Relaxed structures from a DFT study of the aqueous cleavage of the Si-N bond of SiF-NH at a corner of the cage Si4(NH)6, whose other corners bear H (a cluster model of silicon nitride) by water; 3 further explicit waters

They can include metastable forms and fragments. Learned potentials proposed many of the starting structures.

The reactants' complex (1 F, 17 H, 6 N, 4 O and 4 Si atoms, singlet), relaxed in B3LYP-D4 in a continuum of water:
32
pbc="F F F"
F -2.048 1.172 2.046
Si -0.787 0.9 1.094
N -1.143 -0.375 -0.024
Si 0.163 -0.724 -1.138
N 0.536 0.779 -1.942
Si 1.006 2.091 -0.876
N 2.327 1.512 0.094
Si 2.007 0.076 1.028
N 1.511 -1.166 -0.1
N 0.576 0.38 2.014
N -0.377 2.29 0.179
O -3.545 0.404 -1.43
O 0.736 -3.605 1.203
O -1.883 1.729 -3.285
O -0.263 -2.089 3.346
H -1.48 -1.232 0.428
H -0.152 -1.802 -2.086
H 1.161 0.645 -2.744
H 1.331 3.32 -1.614
H 2.878 2.234 0.565
H 3.159 -0.307 1.857
H 2.31 -1.537 -0.626
H 0.796 0.98 2.816
H -1.168 2.773 -0.258
H -3.969 -0.398 -1.771
H -2.741 0.084 -0.954
H 1.54 -4.118 1.377
H 1.05 -2.78 0.756
H -1.043 1.419 -2.878
H -2.566 1.308 -2.72
H 0.017 -1.229 2.963
H 0.062 -2.735 2.681

The products' complex (1 F, 17 H, 6 N, 4 O and 4 Si atoms, singlet), relaxed in B3LYP-D4 in a continuum of water:
32
pbc="F F F"
F 1.605 -2.192 -3.335
Si 0.75 -1.431 -2.178
N 1.617 -0.103 -1.535
Si 2.343 0.134 0.025
N 2.375 -1.417 0.789
Si 0.862 -2.256 0.735
N -0.219 -1.093 1.415
Si 0.131 0.474 2.045
N 1.336 1.178 1
N -1.323 1.425 2.049
N 0.465 -2.558 -0.927
O -0.153 2.69 -0.972
O -3.377 0.237 0.522
O -2.06 0.885 -1.837
O -0.553 -0.941 -3.026
H -3.425 -0.71 0.724
H 3.682 0.743 -0.083
H 3.215 -1.98 0.649
H 0.889 -3.553 1.439
H -1.211 -1.277 1.265
H 0.633 0.406 3.439
H 1.833 1.973 1.412
H -1.312 2.269 1.475
H 0.024 -3.443 -1.175
H 0.363 2.203 -0.284
H -1.161 -0.286 -2.571
H 1.523 0.746 -2.098
H -2.678 0.598 1.132
H -1.414 1.557 -1.511
H -2.548 0.591 -1.031
H -0.504 3.471 -0.518
H -1.706 1.662 2.966

An intermediate (1 F, 17 H, 6 N, 4 O and 4 Si atoms, singlet), relaxed in B3LYP-D4 in a continuum of water:
32
pbc="F F F"
F 2.606 1.463 -0.484
Si 1.314 0.434 -0.055
N -0.105 -1.003 0.491
Si -1.863 -0.588 0.557
N -2.204 -0.03 -1.033
Si -1.172 1.259 -1.583
N -1.285 2.498 -0.369
Si -0.879 2.059 1.264
N -1.926 0.725 1.663
N 0.76 1.461 1.26
N 0.468 0.654 -1.583
O 2.018 -3.265 -1.227
O 0.997 -0.056 3.692
O 2.37 -0.841 0.217
O 0.279 -1.868 -2.93
H 0.061 -1.779 -0.161
H -2.659 -1.756 0.966
H -2.453 -0.751 -1.714
H -1.549 1.738 -2.924
H -2.143 3.053 -0.436
H -1.025 3.179 2.208
H -1.997 0.471 2.651
H 1.432 2.219 1.409
H 1.059 1.191 -2.224
H 1.392 -2.873 -1.877
H -0.636 -2.156 -2.792
H 0.229 -1.342 1.4
H 0.915 0.471 2.859
H 2.23 -2.503 -0.651
H 3.298 -0.595 0.088
H 0.132 -0.481 3.791
H 0.336 -0.989 -2.474

An intermediate (1 F, 17 H, 6 N, 4 O and 4 Si atoms, singlet), relaxed in B3LYP-D4 in a continuum of water:
32
pbc="F F F"
F 1.606 -2.313 1.096
Si 0.453 -1.189 0.53
N 0.747 -1.544 -1.167
Si 1.221 -0.264 -2.255
N 2.344 0.758 -1.407
Si 1.803 1.487 0.075
N 0.37 2.384 -0.342
Si -0.841 1.463 -1.142
N -0.181 0.726 -2.547
N -1.121 0.07 -0.024
N 1.32 0.207 1.162
O -1.681 -2.626 -2.258
O -2.242 -0.471 3.314
O -0.768 -1.957 1.385
O -0.303 1.549 3.102
H 1.377 -2.347 -1.243
H 1.779 -0.815 -3.501
H 2.837 1.414 -2.021
H 2.828 2.34 0.699
H 0.032 3.068 0.338
H -2.093 2.198 -1.38
H -0.859 0.383 -3.231
H -1.825 -0.572 -0.405
H 2.11 -0.113 1.729
H -0.847 -2.249 -1.885
H -2.255 -1.857 -2.387
H -1.829 -1.081 2.67
H 0.27 1.091 2.434
H -0.46 -2.747 1.855
H -1.626 0.296 3.308
H -1.51 0.395 0.868
H -0.658 2.318 2.631

An intermediate (1 F, 17 H, 6 N, 4 O and 4 Si atoms, singlet), relaxed in B3LYP-D4 in a continuum of water:
32
pbc="F F F"
F -1.553 -0.95 -2.348
Si -0.617 -0.048 -1.189
N -1.778 1.272 -1.219
Si -2.312 1.895 0.307
N -2.777 0.514 1.291
Si -1.513 -0.643 1.609
N -0.181 0.226 2.313
Si 0.372 1.538 1.308
N -0.936 2.655 1.066
N 0.682 0.836 -0.248
N -0.964 -1.26 0.064
O 3.097 -0.442 -2.306
O 1.172 -3.045 0.474
O 2.85 -0.844 0.293
O 0.628 -0.232 -2.486
H -2.572 1.066 -1.829
H -3.448 2.829 0.181
H -3.328 0.759 2.118
H -1.98 -1.744 2.475
H 0.563 -0.359 2.702
H 1.565 2.19 1.885
H -1.173 3.243 1.869
H 3.571 0.393 -2.452
H -1.636 -1.936 -0.308
H 1.689 -0.261 -2.398
H 3.19 -0.646 -1.328
H 0.405 -2.415 0.359
H 1.11 1.535 -0.864
H 2.066 -0.234 0.164
H 2.417 -1.719 0.418
H 1.044 -3.44 1.349
H 0.345 -0.734 -3.269
